Relaxed crystal structures

Ti6O11(OH)2 (C2/m), relaxed in r2SCAN:
{"group": "C2/m", "cell": {"a": 14.727, "b": 3.732, "c": 9.304, "beta": 97.4}, "sites": [["Ti", "4i", 0.1146, 0, 0.0918], ["Ti", "4i", 0.1656, 0, 0.4475], ["Ti", "4i", 0.2284, 0, 0.7713], ["O", "2a", 0, 0, 0], ["O", "4i", 0.0634, 0, 0.3014], ["O", "4i", 0.1248, 0, 0.618], ["O", "4i", 0.1705, 0, 0.9237], ["O", "4i", 0.237, 0, 0.2506], ["O", "4i", 0.2972, 0, 0.5654], ["O", "4i", 0.3572, 0, 0.8745], ["H", "4i", 0.0011, 0, 0.6849]]}
